Relaxed structures from a DFT study of C on Si's site next to interstitial Na in SiO2 (P3221)

They can include metastable forms, forms that only their symmetry keeps from distorting, and reference structures, such as a clean host or a free molecule. Many lattices were held, and may come from another functional. Learned potentials proposed many of the starting structures, and made any amorphous part.

A supercell with the defect (1 C, 1 Na, 96 O and 47 Si atoms, charge +1), relaxed in r2SCAN:
145
Lattice="-12.2981 4.2602 0 -2.4596 -12.7805 0 7.3788 4.2602 10.8321" pbc="T T T"
Si -6.179 -10.525 0.02
Si -8.519 -6.272 0.003
Si -3.598 -6.226 0.049
Si -1.399 -2.187 0.008
Si -10.984 -2.008 0.006
O -4.662 -10.422 0.569
O -7.04 -6.057 0.605
O -9.526 -1.775 0.649
O -4.648 -1.68 0.626
O -12.229 2.516 0.556
O -11.952 -5.962 0.739
O -2.138 -5.937 0.669
O -7.213 2.566 0.699
O -2.17 -11.175 0.774
O -9.73 1.88 0.886
O -7.068 -2.502 1.148
O -9.495 -6.775 1.195
O -4.587 -6.719 1.231
O -2.301 -2.688 1.22
O -11.987 -2.496 1.171
O -4.723 1.882 1.22
Si -3.543 -10.88 1.644
Si -11.123 2.036 1.668
Si -6.083 -6.543 1.813
Si -1.139 -6.485 1.816
Si -8.521 -2.28 1.809
Si -3.737 -2.26 1.83
Si -10.934 -6.528 1.872
Si -6.185 2.099 1.869
O -1.536 0.513 2.348
O -11.52 -7.914 2.446
O -6.605 -7.94 2.429
O -1.675 -7.871 2.43
O 0.731 -3.613 2.354
O -9.021 -3.671 2.457
O -4.373 -3.588 2.452
O -6.638 0.699 2.535
O -3.391 -9.747 2.779
O 1.298 -1.112 2.824
O -3.53 -1.123 2.949
O -6.112 -5.453 3.009
O -1.069 -5.397 3.003
O -8.446 -1.166 2.976
O -6.119 3.242 3.02
O -10.841 -5.449 3.064
Si -2.531 0.002 3.531
Si -2.6 -8.564 3.551
Si -7.535 -8.469 3.646
Si -5.185 -4.301 3.643
Si -0.133 -4.225 3.587
Si -10.056 4.232 3.554
Si -9.941 -4.247 3.656
Si -7.54 -0.027 3.667
O -3.414 1.235 4.069
O -3.596 -7.489 4.247
O -10.902 -3.082 4.226
O -1.067 -3.085 4.238
O 1.262 1.095 4.173
O -8.525 1.064 4.329
O -8.308 -7.246 4.361
O -6.118 -3.226 4.392
O -1.677 -9.177 4.725
O -4.128 -4.932 4.688
O 0.841 -4.827 4.733
O -9.166 3.579 4.728
O -6.605 -0.686 4.819
O -1.688 -0.602 4.771
O -4.143 3.64 4.781
O -9.016 -4.779 4.875
Si -3.59 2.229 5.327
Si -3.605 -6.301 5.356
Si 1.303 -6.227 5.39
Si -1.166 -1.986 5.418
Si -8.577 2.25 5.423
Si 1.273 2.203 5.353
Si -8.453 -6.144 5.533
Si -6.143 -2.07 5.516
O 2.782 2.344 5.903
O -2.137 -6.054 5.972
O -7.095 2.547 5.995
O -9.563 -1.773 6.11
O 0.289 -1.735 6.066
O -2.174 2.472 6.055
O -4.687 -1.892 6.185
O -7.055 -5.801 6.291
O -4.648 1.597 6.376
O 0.303 -6.738 6.548
O -4.585 -6.686 6.591
O -2.178 -2.52 6.568
O 2.762 -2.464 6.641
O 0.302 1.759 6.568
O -7.037 6.087 6.647
O -7.148 -2.536 6.698
Si -6.038 2.002 7.09
Si 3.731 1.967 7.147
Si -1.165 -6.525 7.175
Si 1.282 -2.237 7.239
Si -1.16 1.992 7.216
Si -3.601 -2.319 7.294
Si -8.606 -2.239 7.307
Si -5.938 -6.301 7.354
O -1.663 -7.924 7.805
O 0.753 -3.632 7.849
O -6.636 0.694 7.818
O -1.67 0.608 7.874
O 3.262 0.6 7.86
O -3.978 -3.773 7.978
O 3.191 -7.85 8.092
O -4.044 5.191 8.122
O -5.772 3.17 8.166
O 3.615 3.186 8.214
O -1.118 -5.407 8.346
O 3.809 -5.353 8.435
O -3.521 -1.188 8.439
O 1.331 -1.119 8.405
O -1.112 3.141 8.358
O -5.716 -5.136 8.527
Si 2.044 -8.553 9.031
Si -0.186 -4.262 9.001
C -4.779 -4.176 9.003
Si -7.489 0.036 9.014
Si -2.594 -0.009 9.048
Si 2.298 0.013 9.025
Si -5.021 4.287 9.028
Si -0.167 4.296 8.975
O -5.575 -3.088 9.481
O -1.058 5.527 9.538
O 1.391 1.199 9.636
O 1.131 -7.439 9.727
Na -7.407 -4.243 9.713
O -1.122 -3.123 9.658
O -3.547 1.136 9.668
O -6.161 5.231 9.688
O 3.909 -3.135 9.774
O -6.434 -0.658 10.036
O -4.05 -4.681 10.052
O 0.766 -4.88 10.156
O -1.664 -0.614 10.223
O 3.223 -0.619 10.192
O 5.376 3.431 10.164
O -4.131 3.637 10.202
O 0.712 3.687 10.188
Si -5.873 -2.003 10.704
Si -1.202 6.631 10.702
Si 1.275 2.306 10.807
